Relaxed structures: Fm-3m VN(100) on Fm-3m NaBr(100)

2 cells of VN(100) on 1 of NaBr(100), with [010] along [011]; the film is strained by +1.6% and +1.6% in the plane and −0.6% along its normal. The learned potential PET-MAD placed the film on the substrate, for up to three pairs of terminations. DFT then relaxed up to 6 Å on each side of the interface, with the rest of the substrate held and the rest of the film rigid, and the same atoms of each slab alone.

The interface (7 Br, 12 N, 7 Na and 12 V atoms), relaxed in r2SCAN+rVV10:
38
Lattice="4.165 0 0 0 4.165 0 0 0 44.8" pbc="T T F"
Br 2.084 2.077 6.942
Na 0.003 4.162 7.072
Na 2.091 2.085 9.933
Br 0 4.162 9.97
Na 0 0 12.903
Br 2.083 2.083 12.903
Br 0 0 15.848
Na 2.083 2.083 15.848
Na 0 0 18.793
Br 2.083 2.083 18.793
Br 4.161 0.019 21.73
Na 2.079 2.102 21.749
Na 4.133 0.062 24.635
Br 2.073 2.121 24.718
N 0.143 1.934 27.642
N 2.237 4.028 27.642
V 2.162 2.021 27.833
V 0.194 3.962 27.903
N 2.314 1.852 29.736
V 0.278 2.027 29.724
V 2.14 3.89 29.723
N 0.092 4.077 29.757
N 0.096 1.89 31.75
V 2.123 2.045 31.765
V 0.253 3.92 31.783
N 2.28 4.072 31.75
V 0.152 1.931 33.756
N 2.235 1.931 33.756
N 0.152 4.014 33.756
V 2.235 4.014 33.756
N 0.162 1.931 35.78
N 2.245 4.014 35.78
V 2.245 1.931 35.868
V 0.162 4.013 35.868
V 0.153 1.932 37.667
V 2.236 4.014 37.667
N 2.24 1.933 37.898
N 0.158 4.016 37.898

The strained slab of Fm-3m VN(100) alone (12 N and 12 V atoms), relaxed in r2SCAN+rVV10:
24
Lattice="4.165 0 0 0 4.165 0 0 0 24" pbc="T T F"
N 0.114 1.993 6.888
N 2.196 4.075 6.887
V 2.141 2.049 7.128
V 0.17 4.022 7.128
N 2.267 1.919 8.997
V 0.226 2.105 8.988
V 2.082 3.959 8.983
N 0.041 4.145 8.997
N 0.062 1.939 11.004
V 2.091 2.097 11.025
V 0.219 3.967 11.027
N 2.246 4.125 11.002
V 0.109 1.991 13.007
N 2.191 1.991 13.007
N 0.109 4.074 13.007
V 2.191 4.074 13.007
N 0.119 1.991 15.031
N 2.201 4.074 15.031
V 2.201 1.99 15.119
V 0.119 4.073 15.119
V 0.11 1.992 16.918
V 2.193 4.074 16.918
N 2.197 1.993 17.149
N 0.115 4.076 17.149
